Relaxed structures from a DFT study of an O vacancy in a stack of amorphous Al2O3 between TaN(001) electrodes

They can include metastable forms and reference structures, such as a clean host or a free molecule. Learned potentials proposed many of the starting structures, and made any amorphous part.

A periodic cell (Al74N65O110Ta65), relaxed in r2SCAN:
314
Lattice="11.2093 0 0 0 11.2093 0 0.1236 -0.2526 26.5632" pbc="T T T"
N 6.238 4.519 0.042
N 9.612 9.667 0.047
N 7.112 0.203 0.132
Ta 1.96 1.446 0.146
Ta 6.516 2.275 0.058
Ta 10.855 3.054 0.093
N 1.833 3.631 0.068
Ta 4.093 4.034 0.115
Ta 8.349 5.064 0.077
Ta 5.797 6.695 0.115
Ta 4.99 11.054 0.121
Ta 9.281 0.631 0.197
Ta 1.449 5.789 0.167
Ta 10.047 7.48 0.173
Ta 3.207 8.205 0.178
Ta 0.511 10.249 0.201
Ta 8.781 2.933 1.991
Ta 10.349 5.452 2.016
N 7.607 9.287 1.993
Ta 4.582 2.034 2.07
Ta 7.806 7.098 2.123
N 2.581 1.498 2.174
Ta 1.719 3.444 2.238
Ta 5.999 4.387 2.22
Ta 3.387 6.27 2.155
Ta 5.42 8.81 2.198
N 0.571 9.718 2.237
Ta 9.673 9.91 2.192
Ta 2.45 10.644 2.222
N 4.727 10.95 2.176
N 6.76 2.355 2.286
N 10.832 3.316 2.341
N 1.322 5.524 2.33
N 5.601 6.58 2.254
N 9.982 7.63 2.342
Ta 1.043 7.739 2.253
N 3.186 8.539 2.259
Ta 6.944 0.168 2.361
N 9.046 0.807 2.362
Ta 11.193 1.168 2.363
N 3.813 4.114 2.395
N 8.174 4.976 2.361
Ta 7.311 9.356 4.169
Ta 2.063 1.449 4.293
N 4.297 1.855 4.337
N 8.653 2.773 4.312
N 10.497 5.41 4.257
Ta 5.726 6.85 4.339
Ta 0.417 10.314 4.306
N 6.161 4.643 4.416
Ta 1.429 5.935 4.448
N 3.615 6.19 4.4
N 7.831 7.136 4.413
Ta 2.96 8.33 4.359
N 2.659 10.54 4.447
Ta 4.933 11.054 4.358
Ta 9.175 0.618 4.535
Ta 6.488 2.411 4.489
N 1.787 3.655 4.528
Ta 4.062 3.966 4.546
Ta 9.969 7.448 4.539
N 0.803 8.117 4.466
N 5.147 8.919 4.479
N 9.512 9.635 4.472
N 7.037 0.283 4.643
Ta 10.749 3.341 4.588
Ta 8.355 4.946 4.584
N 11.195 1.208 4.712
N 7.386 9.277 6.215
N 2.334 1.454 6.524
Ta 10.287 5.378 6.527
N 5.605 6.659 6.51
N 3.268 8.515 6.474
Ta 4.425 2.074 6.63
N 6.622 2.181 6.629
Ta 8.645 2.943 6.568
N 3.852 4.262 6.644
N 1.229 5.674 6.557
Ta 3.318 6.374 6.586
Ta 1.049 7.944 6.644
N 0.403 10.067 6.561
N 4.802 11.057 6.632
N 10.826 3.184 6.676
Ta 6.048 4.395 6.654
N 8.103 5.06 6.74
Ta 7.82 7.25 6.696
N 10.054 7.585 6.723
N 9.17 0.736 6.771
Ta 1.784 3.559 6.823
Ta 5.388 8.905 6.785
Ta 9.403 9.713 6.793
Ta 2.576 10.52 6.838
Ta 7.024 0.067 6.92
Ta 0.212 1.035 6.94
Ta 1.448 5.844 8.649
Ta 5.737 6.862 8.604
Ta 6.417 2.526 8.745
Ta 3.075 8.522 8.681
N 8.621 2.97 8.842
Ta 10.95 3.319 8.754
Ta 3.875 4.189 8.777
Ta 8.113 5.286 8.797
N 3.564 6.363 8.766
Ta 9.694 7.668 8.83
Ta 0.545 10.281 8.795
Ta 8.988 0.582 8.918
Ta 2.129 1.71 8.894
N 4.326 2 8.894
N 6.03 4.678 8.853
N 10.392 5.46 8.871
N 0.897 8.012 8.942
Ta 4.96 10.999 8.875
N 5.181 8.885 9.047
Ta 7.359 9.377 9.033
N 1.786 3.802 9.068
N 9.608 9.792 9.079
N 2.691 10.717 9.128
N 6.941 0.365 9.153
N 11.148 1.178 9.176
N 7.574 7.176 9.641
O 6.609 2.775 10.843
Al 8.537 3.002 10.848
O 1.191 5.928 10.848
O 9.195 1.264 10.924
O 10.646 3.431 10.854
O 3.886 4.454 10.942
O 8.559 4.906 10.908
Al 10.512 5.378 10.93
O 10.245 7.365 10.885
Al 0.903 7.916 10.883
O 2.934 8.495 10.938
O 1.688 1.735 11.02
O 0.857 9.892 11.038
Al 2.776 10.408 11.02
O 4.613 10.876 10.992
Al 11.041 1.589 11.109
O 7.507 9.342 11.183
Al 7.228 7.616 11.305
Al 5.24 3.56 11.705
Al 2.479 5.112 11.861
O 5.653 7.662 12.113
Al 5.294 0.561 12.331
Al 3.935 7.804 12.284
O 4.364 2.127 12.391
O 2.645 0.018 12.62
O 7.109 0.365 12.647
Al 2.509 1.926 12.592
O 11.095 0.642 12.726
O 8.573 3.159 12.679
O 10.245 5.654 12.723
O 0.629 7.988 12.71
Al 8.081 10.048 12.671
Al 8.576 5.018 12.794
O 8.002 6.926 12.764
Al 10.017 7.501 12.847
O 9.732 9.418 12.787
Al 0.206 10.029 12.753
O 1.979 3.798 12.929
O 5.935 4.572 12.932
O 2.879 6.517 12.868
Al 8.019 1.695 13.396
O 3.372 8.843 13.608
Al 6.522 7.608 13.712
Al 1.927 7.838 13.921
O 4.879 0.044 14.03
O 7.491 9.07 14.143
Al 3.221 10.507 14.119
O 1.727 1.745 14.304
Al 11.038 1.253 14.389
O 6.686 2.285 14.443
Al 6.564 4.045 14.419
O 1.079 9.723 14.407
O 9.1 0.782 14.475
O 8.108 4.914 14.516
Al 1.256 3.798 14.594
O 5.221 7.288 14.691
O 10.807 2.955 14.82
O 9.944 7.582 14.762
Al 5.632 1.101 15.225
O 1.568 7.148 15.496
Al 8.493 8.335 15.474
Al 11.055 6.556 15.767
O 2.819 11.036 15.766
Al 2.658 1.679 15.917
O 2.481 3.526 15.856
Al 8.586 0.189 16.043
O 11.226 0.43 16.003
O 4.445 2.104 16.025
O 6.074 4.694 16.033
Al 10.202 4.03 16.088
O 7.436 7.022 16.106
Al 1.216 10.303 16.126
O 3.86 5.635 16.193
Al 5.424 6.482 16.162
O 6.786 0.263 16.289
Al 7.903 5.266 16.29
Al 4.125 3.908 16.517
O 8.474 3.568 16.621
O 8.82 9.721 16.58
O 9.646 5.693 16.682
Al 2.489 6.376 16.851
O 9.251 1.145 17.378
O 1.781 1.523 17.483
Al 11.137 1.535 17.48
O 11.155 7.336 17.497
O 10.951 3.333 17.575
O 5.474 7.061 17.822
Al 8.188 2.446 17.903
O 2.91 7.727 17.914
Al 6.177 0.243 18.008
O 6.494 2.037 18.181
O 1.919 5.328 18.176
O 4.217 3.845 18.265
Al 9.706 6.546 18.32
Al 1.251 8.213 18.329
O 4.911 10.361 18.323
Al 8.711 9.679 18.398
O 8.546 7.947 18.512
O 8.014 5.617 18.605
Al 0.544 4.408 18.717
Al 6.989 7.128 18.684
O 7.494 10.828 19.045
Al 2.375 1.574 19.162
Al 4.346 7.551 19.23
O 11.173 1.083 19.258
Al 5.377 2.915 19.317
O 4.142 1.538 19.427
O 10.128 9.805 19.36
Al 0.532 10.555 19.353
O 8.792 2.923 19.511
O 1.711 3.258 19.536
Al 3.099 4.644 19.487
O 10.638 5.573 19.54
O 2.27 11.005 19.506
Al 3.952 10.424 19.743
O 6.257 4.328 20.008
Al 7.972 4.47 19.986
O 1.123 7.768 20.039
O 6.154 7.896 20.003
O 4.065 6.008 20.069
O 3.52 8.776 20.318
Al 9.927 1.801 20.404
Al 7.394 0.103 20.886
O 6.359 1.786 20.918
O 4.051 3.584 20.883
O 9.178 0.391 21.096
O 1.644 5.138 21.105
Al 0.204 6.503 21.083
O 0.573 10.119 21.143
Al 9.832 9.676 21.18
O 4.637 -0.147 21.261
O 2.327 1.599 21.307
Al 4.29 1.698 21.272
O 10.829 3.009 21.315
Al 5.109 5.045 21.267
Al 1.433 3.285 21.36
Al 2.02 8.662 21.37
O 7.897 9.502 21.37
O 10.196 7.843 21.483
O 8.417 4.974 21.567
Al 6.759 8.056 21.702
Al 1.61 0.118 21.975
O 5.935 6.422 22.051
Al 9.655 3.975 22.39
O 10.821 5.359 22.622
O 1.505 7.371 22.565
O 2.621 10.038 22.638
O 6.854 0.125 22.721
O 8.507 2.61 22.718
Al 6.626 2.308 22.759
O 5.405 8.746 22.762
Al 5.213 10.505 22.838
O 6.114 4.135 22.876
Al 1.98 5.385 22.92
O 7.968 7.297 22.897
O 0.407 0.832 23.016
O 4.79 1.862 22.963
O 1.758 3.539 23.087
O 3.769 5.633 23.068
Al 7.372 5.603 23.056
Al 9.561 7.888 23.131
O 9.811 9.739 23.122
Al 4.711 7.223 23.474
Al 8.188 10.514 23.55
Al 0.995 2.224 24.029
Al 4.878 4.581 24.177
O 8.724 4.911 24.242
Al 10.855 10.929 24.18
O 10.636 3.087 24.379
Al 10.61 5.345 24.438
Al 1.22 7.683 24.443
O 4.511 10.878 24.441
O 9.165 0.498 24.481
Al 8.774 2.321 24.475
O 10.506 7.266 24.487
O 3.226 8.124 24.508
Al 2.841 9.988 24.494
O 2.446 1.296 24.57
Al 4.18 1.682 24.581
O 6.912 2.105 24.575
O 1.34 5.793 24.568
O 5.785 6.206 24.554
O 7.561 9.322 24.59
O 0.942 9.614 24.566
N 0.148 0.717 25.768
N 10.652 5.045 26.316
N 8.795 2.573 26.362
N 8.047 6.94 26.437
N 4.393 1.605 26.456
N 3.742 5.876 26.538
N 1.156 7.749 26.487
N 5.392 8.606 26.518
Ta 7.497 8.976 26.46
N 2.845 10.254 26.475

A periodic cell (Al74N65O110Ta65), relaxed in r2SCAN:
314
Lattice="11.2093 0 0 0 11.2093 0 0.1236 -0.2526 26.5632" pbc="T T T"
N 6.238 4.536 0.031
Ta 8.369 5.074 0.05
N 9.646 9.698 0.043
N 7.146 0.241 0.12
Ta 6.556 2.319 0.089
Ta 10.871 3.075 0.058
N 1.846 3.663 0.07
Ta 4.084 4.082 0.143
Ta 1.449 5.827 0.138
Ta 5.845 6.713 0.109
Ta 10.069 7.51 0.14
Ta 9.303 0.651 0.176
Ta 1.982 1.479 0.158
Ta 3.196 8.221 0.18
Ta 0.547 10.272 0.195
Ta 5.045 11.03 0.15
Ta 8.772 2.947 1.964
Ta 10.363 5.474 1.975
N 7.638 9.286 1.962
Ta 4.606 2.069 2.121
Ta 3.398 6.291 2.148
Ta 7.824 7.116 2.104
N 2.606 1.535 2.187
Ta 1.704 3.463 2.239
Ta 6.021 4.409 2.226
N 5.618 6.614 2.24
Ta 1.065 7.763 2.24
Ta 5.439 8.846 2.2
N 0.59 9.739 2.229
Ta 9.692 9.925 2.187
Ta 2.465 10.677 2.229
N 4.74 10.986 2.217
N 9.058 0.831 2.343
N 6.781 2.358 2.32
N 10.817 3.338 2.326
N 8.199 4.992 2.348
N 1.33 5.547 2.308
N 10.005 7.644 2.317
N 3.206 8.564 2.259
Ta 6.975 0.162 2.357
Ta 11.195 1.191 2.354
N 3.812 4.142 2.388
N 10.511 5.434 4.233
Ta 7.336 9.364 4.16
Ta 2.059 1.463 4.293
N 8.679 2.788 4.333
Ta 5.728 6.871 4.33
Ta 0.427 10.326 4.301
N 4.306 1.868 4.387
N 6.185 4.684 4.404
Ta 1.437 5.948 4.439
N 3.622 6.209 4.39
N 7.837 7.153 4.398
Ta 2.977 8.348 4.358
Ta 4.939 11.059 4.361
Ta 9.173 0.609 4.509
Ta 6.504 2.452 4.497
N 1.794 3.67 4.515
Ta 4.094 3.988 4.521
Ta 9.977 7.465 4.532
N 0.82 8.129 4.457
N 5.162 8.939 4.485
N 9.527 9.635 4.473
N 2.665 10.556 4.453
N 7.03 0.302 4.636
Ta 10.769 3.367 4.576
Ta 8.375 4.977 4.575
N 11.185 1.217 4.706
N 7.396 9.287 6.209
N 2.325 1.459 6.527
Ta 10.286 5.374 6.51
N 5.608 6.66 6.5
N 3.274 8.525 6.47
N 6.606 2.177 6.631
Ta 8.618 2.957 6.587
N 3.837 4.259 6.611
Ta 6.041 4.406 6.628
N 1.227 5.685 6.554
Ta 3.322 6.377 6.58
Ta 1.047 7.95 6.643
N 0.398 10.068 6.555
Ta 4.414 2.076 6.675
N 10.804 3.176 6.66
N 8.098 5.069 6.741
Ta 7.826 7.253 6.692
N 10.06 7.579 6.721
N 4.797 11.055 6.65
N 9.159 0.737 6.759
Ta 1.765 3.563 6.809
Ta 5.4 8.903 6.788
Ta 9.409 9.711 6.8
Ta 2.567 10.526 6.837
Ta 7.021 0.067 6.92
Ta 0.202 1.03 6.934
Ta 1.442 5.842 8.646
Ta 5.724 6.866 8.596
Ta 6.415 2.496 8.749
Ta 10.94 3.329 8.737
Ta 3.058 8.497 8.665
N 8.615 2.974 8.844
Ta 3.899 4.16 8.752
N 6.035 4.662 8.831
Ta 8.101 5.291 8.8
N 3.558 6.345 8.764
Ta 9.694 7.668 8.829
Ta 0.528 10.272 8.792
Ta 8.993 0.583 8.918
Ta 2.117 1.72 8.9
N 4.311 1.972 8.933
N 10.38 5.463 8.873
Ta 4.961 11.006 8.883
N 1.793 3.809 9.048
N 0.887 8 8.957
N 5.164 8.885 9.038
Ta 7.354 9.372 9.036
N 9.595 9.792 9.094
N 2.679 10.699 9.12
N 6.947 0.357 9.159
N 11.144 1.184 9.179
N 7.556 7.173 9.653
O 6.607 2.773 10.839
O 10.635 3.453 10.849
O 9.185 1.268 10.928
Al 8.512 2.998 10.851
O 3.873 4.392 10.936
O 8.538 4.902 10.916
Al 10.491 5.371 10.938
O 1.185 5.899 10.871
O 10.248 7.356 10.913
Al 0.896 7.9 10.908
O 2.909 8.452 10.934
O 1.684 1.798 11.024
O 0.831 9.862 11.035
Al 2.79 10.353 10.985
O 4.627 10.81 11.001
Al 11.037 1.648 11.102
O 7.483 9.328 11.195
Al 7.196 7.604 11.319
Al 5.228 3.513 11.703
Al 2.468 5.024 11.84
O 5.624 7.673 12.151
Al 3.909 7.822 12.293
Al 5.18 0.472 12.414
O 4.356 2.092 12.414
O 2.658 -0.007 12.529
Al 2.51 1.882 12.608
O 7.028 0.326 12.729
O 11.112 0.739 12.71
O 8.537 3.144 12.688
O 10.212 5.634 12.742
Al 8.042 10.033 12.681
Al 0.151 10.114 12.692
Al 8.535 5.005 12.802
O 7.958 6.897 12.786
O 0.642 7.939 12.773
O 9.714 9.434 12.781
O 5.891 4.559 12.93
O 2.93 6.428 12.866
Al 10.029 7.493 12.853
O 1.949 3.751 12.993
Al 7.974 1.681 13.412
O 3.235 8.827 13.61
Al 6.495 7.596 13.742
Al 1.979 7.605 13.897
O 4.698 0.032 14.131
O 7.479 9.052 14.158
Al 2.931 10.526 14.153
O 0.983 10.03 14.302
Al 11.139 1.234 14.415
O 1.926 1.415 14.398
Al 6.496 4.029 14.422
O 9.106 0.83 14.494
O 6.627 2.276 14.456
O 8.065 4.85 14.538
Al 1.197 4.164 14.614
O 5.19 7.329 14.745
O 10.961 2.976 14.818
O 9.939 7.588 14.757
Al 5.57 1.096 15.237
Al 8.485 8.317 15.473
O 1.567 7.306 15.587
O 2.501 3.666 15.766
Al 11.061 6.588 15.763
Al 2.633 1.9 15.956
O 5.979 4.698 16.035
O 2.775 10.532 16.008
Al 8.637 0.18 16.053
O 11.139 0.44 16.055
O 4.408 2.109 16.088
Al 10.111 3.881 16.091
O 7.447 6.979 16.076
Al 0.936 10.155 16.082
Al 5.424 6.543 16.226
O 6.794 0.244 16.257
Al 7.881 5.224 16.303
O 3.818 5.797 16.397
O 8.406 3.485 16.638
Al 4.118 4.041 16.573
O 9.691 5.575 16.608
O 8.831 9.693 16.586
Al 2.494 6.69 17.04
O 1.794 1.536 17.444
O 9.222 1.075 17.479
O 10.956 3.3 17.534
O 10.975 7.399 17.464
Al 11.145 1.46 17.581
Al 3.103 9.87 17.615
O 5.563 7.109 17.888
O 3.18 8.102 17.879
Al 6.229 0.164 17.955
Al 8.159 2.382 17.959
O 4.802 10.362 18.149
O 6.466 1.936 18.232
O 1.903 5.461 18.191
O 4.186 3.798 18.312
Al 9.66 6.457 18.274
Al 0.466 8.746 18.436
Al 8.784 9.62 18.415
O 8.014 5.542 18.548
O 8.548 7.889 18.547
Al 0.563 4.409 18.651
Al 7.026 7.074 18.801
O 7.444 10.64 19.026
O 2.464 10.756 19.078
Al 2.099 1.377 19.229
O 10.316 9.657 19.243
O 0.118 1.226 19.33
Al 4.47 7.624 19.344
Al 5.381 2.877 19.363
O 8.748 2.878 19.546
O 1.71 3.295 19.5
Al 3.059 4.686 19.498
O 10.615 5.527 19.485
O 4.053 1.399 19.566
O 1.073 7.755 19.833
Al 4.112 10.588 19.84
O 6.193 4.428 19.952
Al 7.924 4.419 19.996
O 4.035 6.073 20.067
O 6.206 7.91 20.088
Al 9.976 1.739 20.398
O 3.607 8.863 20.388
Al 7.264 -0.185 20.903
O 6.09 2.074 20.935
O 3.925 3.701 20.927
O 9.199 0.255 20.951
Al 0.182 6.481 20.986
O 5.396 10.748 20.997
O 1.61 5.18 21.057
Al 1.985 8.57 21.111
Al 10.236 9.748 21.101
O 2.26 1.534 21.208
Al 4.183 1.968 21.306
O 10.779 3.01 21.341
Al 1.351 3.314 21.303
Al 5.079 5.096 21.291
O 0.866 9.99 21.324
O 10.251 7.87 21.418
O 8.381 4.963 21.553
O 7.864 9.484 21.625
Al 6.735 8.079 21.836
Al 1.716 0.092 22.098
O 5.926 6.442 22.087
Al 9.626 3.984 22.412
O 1.592 7.408 22.471
O 10.812 5.382 22.577
O 6.924 0.299 22.716
Al 6.614 2.252 22.73
O 8.484 2.602 22.707
O 3.134 10.461 22.727
Al 5.114 10.611 22.82
O 4.706 1.608 22.933
O 6.059 4.117 22.869
Al 1.989 5.424 22.867
O 8.006 7.26 22.913
O 5.408 8.79 22.884
O 0.468 0.86 23.027
O 1.787 3.548 23.011
Al 7.366 5.594 23.058
O 3.771 5.661 23.067
Al 9.575 7.95 23.056
O 9.938 9.778 23.051
Al 8.237 10.494 23.377
Al 4.687 7.27 23.527
Al 1.046 2.265 24.02
Al 4.872 4.604 24.186
O 8.745 4.903 24.203
Al 10.89 10.952 24.165
O 9.186 0.484 24.439
Al 8.75 2.278 24.45
O 10.67 3.079 24.369
Al 10.626 5.422 24.392
O 10.539 7.332 24.424
Al 1.27 7.754 24.365
O 1.356 5.846 24.513
O 3.243 8.172 24.503
O 1.073 9.684 24.472
O 2.503 1.357 24.621
Al 4.27 1.672 24.644
O 6.844 2.132 24.588
O 5.788 6.211 24.561
O 7.69 9.353 24.555
Al 2.968 10.073 24.552
O 4.686 10.915 24.611
N 0.172 0.714 25.77
N 8.815 2.589 26.32
N 10.664 5.08 26.267
N 8.077 6.974 26.425
Ta 7.523 9.043 26.407
N 4.449 1.637 26.527
N 3.759 5.913 26.527
N 1.165 7.795 26.451
N 5.414 8.603 26.519
N 2.877 10.286 26.506

A periodic cell (Al74N65O111Ta65), relaxed in r2SCAN:
315
Lattice="11.2093 0 0 0 11.2093 0 0.1236 -0.2526 26.5632" pbc="T T T"
N 6.23 4.53 0.03
N 7.121 0.25 0.12
Ta 6.553 2.323 0.094
Ta 10.877 3.059 0.098
N 1.847 3.631 0.06
Ta 4.07 4.078 0.127
Ta 8.355 5.062 0.076
Ta 5.83 6.695 0.109
N 9.62 9.69 0.056
Ta 5.001 10.985 0.139
Ta 9.302 0.647 0.192
Ta 1.982 1.446 0.155
Ta 1.478 5.794 0.165
Ta 10.029 7.49 0.17
Ta 3.198 8.212 0.176
Ta 0.522 10.259 0.203
Ta 8.756 2.948 1.997
Ta 10.322 5.47 2.013
N 7.635 9.265 2.004
Ta 4.593 2.058 2.094
Ta 3.395 6.274 2.142
Ta 7.835 7.096 2.128
N 2.598 1.52 2.182
Ta 1.7 3.446 2.235
Ta 6.006 4.397 2.226
N 5.615 6.615 2.25
Ta 5.417 8.848 2.18
N 0.579 9.727 2.236
Ta 9.684 9.921 2.202
Ta 2.455 10.659 2.231
N 4.714 10.982 2.191
Ta 6.951 0.15 2.35
N 9.04 0.824 2.35
N 6.759 2.343 2.326
N 10.808 3.333 2.324
N 1.311 5.533 2.311
Ta 1.056 7.747 2.263
N 10.001 7.658 2.333
N 3.194 8.546 2.265
Ta 11.187 1.176 2.36
N 3.803 4.126 2.392
N 8.164 4.975 2.369
Ta 7.319 9.367 4.167
Ta 2.058 1.46 4.292
N 10.508 5.428 4.259
Ta 5.726 6.864 4.348
Ta 0.424 10.32 4.307
N 4.302 1.869 4.373
N 8.668 2.785 4.35
N 6.177 4.682 4.402
Ta 1.438 5.945 4.427
N 3.617 6.208 4.389
N 7.825 7.156 4.415
Ta 2.963 8.344 4.371
Ta 4.929 11.06 4.35
Ta 9.169 0.6 4.512
Ta 6.49 2.454 4.502
N 1.789 3.664 4.514
Ta 4.086 3.986 4.522
Ta 9.961 7.46 4.517
N 0.804 8.121 4.471
N 5.155 8.935 4.471
N 9.518 9.631 4.477
N 2.66 10.553 4.455
N 7.023 0.301 4.631
Ta 10.768 3.359 4.574
Ta 8.365 4.98 4.58
N 11.182 1.212 4.704
N 7.392 9.294 6.217
N 2.326 1.47 6.525
Ta 10.28 5.353 6.526
N 1.218 5.696 6.541
N 5.603 6.659 6.504
N 3.28 8.525 6.478
N 6.615 2.182 6.627
Ta 8.631 2.966 6.603
N 3.838 4.262 6.62
Ta 6.035 4.4 6.621
Ta 3.317 6.378 6.588
Ta 1.056 7.957 6.642
N 0.398 10.068 6.558
N 4.797 11.057 6.638
Ta 4.417 2.078 6.675
N 10.814 3.162 6.658
N 8.082 5.078 6.735
Ta 7.822 7.258 6.692
N 10.06 7.57 6.706
N 9.16 0.737 6.76
Ta 1.769 3.577 6.805
Ta 5.397 8.902 6.788
Ta 9.408 9.708 6.797
Ta 2.572 10.53 6.833
Ta 7.015 0.075 6.921
Ta 0.207 1.027 6.932
Ta 1.446 5.847 8.64
Ta 5.726 6.874 8.598
Ta 6.424 2.484 8.748
Ta 10.951 3.325 8.743
Ta 3.079 8.525 8.678
N 8.621 2.978 8.842
Ta 3.893 4.178 8.76
N 6.041 4.66 8.818
Ta 8.112 5.297 8.795
N 3.564 6.363 8.765
Ta 9.7 7.671 8.824
Ta 0.541 10.28 8.793
Ta 8.992 0.585 8.914
Ta 2.116 1.715 8.891
N 4.311 1.995 8.93
N 10.389 5.46 8.866
N 0.898 8.014 8.939
Ta 4.945 11.032 8.879
N 1.799 3.807 9.05
N 5.179 8.905 9.042
Ta 7.354 9.384 9.031
N 9.604 9.796 9.081
N 2.684 10.717 9.127
N 6.944 0.357 9.167
N 11.145 1.18 9.169
N 7.566 7.182 9.636
O 6.607 2.769 10.844
Al 8.536 3.007 10.842
O 10.653 3.437 10.846
O 1.194 5.931 10.842
O 9.198 1.27 10.915
O 3.892 4.463 10.932
O 8.556 4.91 10.904
Al 10.517 5.381 10.924
O 10.247 7.366 10.881
Al 0.904 7.92 10.881
O 2.935 8.502 10.938
O 1.687 1.739 11.019
O 0.856 9.899 11.042
Al 2.771 10.415 11.022
O 4.608 10.883 10.996
Al 11.04 1.597 11.103
O 7.502 9.342 11.181
Al 7.227 7.617 11.305
Al 5.237 3.564 11.696
Al 2.488 5.122 11.854
O 5.653 7.665 12.119
Al 5.312 0.578 12.316
Al 3.936 7.812 12.286
O 4.364 2.133 12.389
O 2.64 0.026 12.626
O 7.122 0.371 12.636
Al 2.509 1.938 12.591
O 11.091 0.653 12.725
O 8.578 3.16 12.671
O 10.249 5.656 12.718
O 0.631 7.99 12.707
Al 8.08 10.047 12.666
Al 8.581 5.019 12.788
O 8.004 6.927 12.764
Al 10.021 7.502 12.845
O 9.731 9.419 12.782
Al 0.201 10.038 12.757
O 1.99 3.811 12.925
O 5.93 4.576 12.925
O 2.88 6.525 12.867
Al 8.025 1.699 13.391
O 3.364 8.854 13.607
Al 6.526 7.61 13.72
Al 1.923 7.843 13.921
O 4.906 0.05 14.018
O 7.496 9.075 14.142
Al 3.263 10.521 14.104
O 1.724 1.772 14.303
Al 11.027 1.285 14.38
O 6.689 2.287 14.436
Al 6.562 4.044 14.408
O 1.039 9.716 14.419
O 9.101 0.796 14.481
O 8.111 4.902 14.505
Al 1.265 3.811 14.593
O 5.213 7.309 14.694
O 10.802 2.988 14.799
O 9.952 7.581 14.764
Al 5.64 1.107 15.225
O 1.577 7.167 15.504
Al 8.501 8.338 15.471
O 2.826 11.052 15.734
Al 11.065 6.546 15.764
Al 2.658 1.693 15.92
O 2.48 3.533 15.873
Al 8.583 0.195 16.047
O 11.235 0.48 15.99
O 4.448 2.109 16.017
O 6.082 4.692 16.026
Al 10.196 4.026 16.092
O 7.435 7.017 16.072
Al 1.216 10.368 16.076
O 3.878 5.627 16.176
Al 5.436 6.489 16.157
O 6.783 0.265 16.296
Al 7.902 5.26 16.271
Al 4.139 3.904 16.52
O 8.474 3.562 16.624
O 8.826 9.726 16.578
O 9.637 5.685 16.668
Al 2.502 6.351 16.83
O 9.255 1.144 17.384
O 1.799 1.503 17.5
Al 11.145 1.542 17.49
O 11.17 7.274 17.506
O 10.964 3.336 17.57
O 0.984 9.758 17.743
O 5.493 7.058 17.822
Al 8.19 2.444 17.911
O 2.928 7.689 17.913
Al 6.167 0.243 18.018
O 6.496 2.036 18.188
O 1.926 5.328 18.181
O 4.226 3.846 18.268
Al 9.703 6.525 18.318
O 4.884 10.376 18.331
Al 1.271 8.086 18.366
Al 8.711 9.678 18.401
O 8.551 7.941 18.488
O 8.028 5.616 18.62
Al 0.551 4.407 18.724
Al 6.998 7.122 18.7
O 7.484 10.82 19.05
Al 2.391 1.584 19.181
Al 4.355 7.552 19.227
O 11.167 1.084 19.259
Al 5.387 2.919 19.33
Al 0.52 10.556 19.341
O 4.154 1.542 19.441
O 10.11 9.805 19.38
O 8.801 2.924 19.515
O 1.718 3.261 19.543
Al 3.111 4.646 19.494
O 2.257 -0.168 19.642
O 10.638 5.56 19.55
Al 3.949 10.429 19.77
O 6.272 4.335 20.008
Al 7.987 4.47 19.998
O 6.162 7.907 20.008
O 4.077 6.012 20.071
O 1.116 7.753 20.065
O 3.51 8.773 20.31
Al 9.932 1.803 20.415
Al 7.397 0.11 20.893
O 6.365 1.796 20.926
O 4.07 3.595 20.884
O 9.177 0.399 21.108
O 1.653 5.142 21.114
Al 0.195 6.492 21.106
O 0.556 10.095 21.14
Al 9.838 9.671 21.185
O 4.656 -0.144 21.277
O 2.357 1.643 21.343
Al 4.302 1.71 21.29
O 10.839 3.012 21.322
Al 5.127 5.051 21.266
Al 1.443 3.296 21.375
Al 2.016 8.662 21.384
O 7.898 9.51 21.392
O 10.188 7.833 21.494
O 8.426 4.977 21.58
Al 6.765 8.061 21.712
Al 1.63 0.118 21.903
O 5.943 6.428 22.051
Al 9.664 3.977 22.4
O 10.829 5.36 22.631
O 1.505 7.371 22.578
O 2.617 10.043 22.626
O 6.866 0.143 22.734
O 8.518 2.614 22.723
Al 6.637 2.311 22.774
O 5.411 8.75 22.771
O 6.123 4.139 22.878
Al 1.992 5.394 22.93
O 7.969 7.301 22.911
Al 5.235 10.51 22.853
O 0.448 0.825 22.999
O 4.806 1.868 22.981
O 1.77 3.554 23.102
O 3.777 5.644 23.079
Al 7.374 5.609 23.071
Al 9.559 7.895 23.144
O 9.827 9.742 23.126
Al 4.719 7.228 23.482
Al 8.206 10.521 23.546
Al 1.02 2.217 24.023
Al 4.885 4.583 24.177
Al 10.88 10.938 24.164
O 8.736 4.912 24.256
O 10.658 3.088 24.382
O 9.188 0.506 24.478
Al 8.786 2.326 24.477
Al 10.623 5.346 24.45
O 5.808 6.205 24.547
O 10.51 7.27 24.494
Al 1.223 7.69 24.45
O 3.225 8.135 24.508
Al 2.844 10.002 24.484
O 4.523 10.876 24.452
O 2.472 1.302 24.592
Al 4.209 1.679 24.604
O 6.926 2.122 24.592
O 1.347 5.8 24.575
O 7.576 9.334 24.592
O 0.951 9.619 24.573
N 0.169 0.728 25.764
N 10.666 5.057 26.331
N 8.824 2.584 26.36
N 4.455 1.613 26.476
N 3.764 5.907 26.511
N 8.047 6.968 26.457
N 1.15 7.752 26.497
N 5.382 8.57 26.493
Ta 7.475 9.06 26.475
N 2.857 10.257 26.48
